Computed properties of ZnGa2Po4 (I-42m)

ZnGa2Po4 was modelled from ZnGa2Po4 (I-4; itself a constructed crystal) by rearranging the Zn and Ga atoms into a pattern of space group I-42m.

How was it computed?
VASP relaxed the cell in PBEsol, with PBE PAW potentials (Zn, Ga_d, Po_d), a 450 eV cutoff, Gaussian smearing of 0.02 eV. That geometry also served for the hybrid HSE06 (VASP). A copy was also relaxed with the machine-learned potential PET-MAD-S 1.6.

Computing times, on virtual CPUs of a shared Intel Xeon server
Method | k-points | One run
PBEsol (VASP) | 4×4×4 | 3.4 min on 1 CPU
r2SCAN (VASP) | 4×4×4 | 2.6 min on 12 CPUs
v2-sregTM (VASP) | 4×4×4 | 7 min on 2 CPUs
SCAN0 (VASP) | 3×3×3 | 15 min on 16 CPUs
HSE06 (VASP) | 3×3×3 | 5.6 min on 16 CPUs
PET-MAD-S 1.6 | n/a | under 1 s on 1 CPU
One run is the wall time to compute the 7-atom cell from scratch, at fixed geometry with those k-points, plus any analysis of its bands, orbitals and charges, which differs between methods.

Spin-orbit coupling splits the 6p bands of Po by 2 eV or more, so the gaps, masses and densities of states of a method without it are rough.

Where are the atoms?
data_ZnGa2Po4
_symmetry_space_group_name_H-M 'I-42m'
_symmetry_Int_Tables_number 121
_cell_length_a 6.079
_cell_length_b 6.079
_cell_length_c 12.206
_cell_angle_alpha 90
_cell_angle_beta 90
_cell_angle_gamma 90
loop_
_atom_site_label
_atom_site_fract_x
_atom_site_fract_y
_atom_site_fract_z
Ga1 0 0.5 0.25
Zn1 0 0 0.5
Po1 0.2246 0.2246 0.1114

Zn has 4 Po at 2.73 Å; Ga has 4 Po at 2.74 Å.

What is known of its stability?
At 0 K, PET-MAD-S 1.6 finds no imaginary vibration in a supercell of 56 atoms.

What does the calculation predict?
Method | Band gap (eV) | Formation energy (eV/atom) | Volume per atom (Å³) | Bulk modulus (GPa)
PBEsol | 0.00 | −0.135 | 32.22 | n/a
HSE06 | 0.27 | n/a | n/a | n/a
PET-MAD-S 1.6 | n/a | −0.260 | 32.93 | 33

It has no band gap in PBEsol. SCAN0 typically makes a semiconductor's gap 0.7 eV too wide. The hybrid SCAN0 in the program VASP disagrees on the band gap, giving 0.74 eV.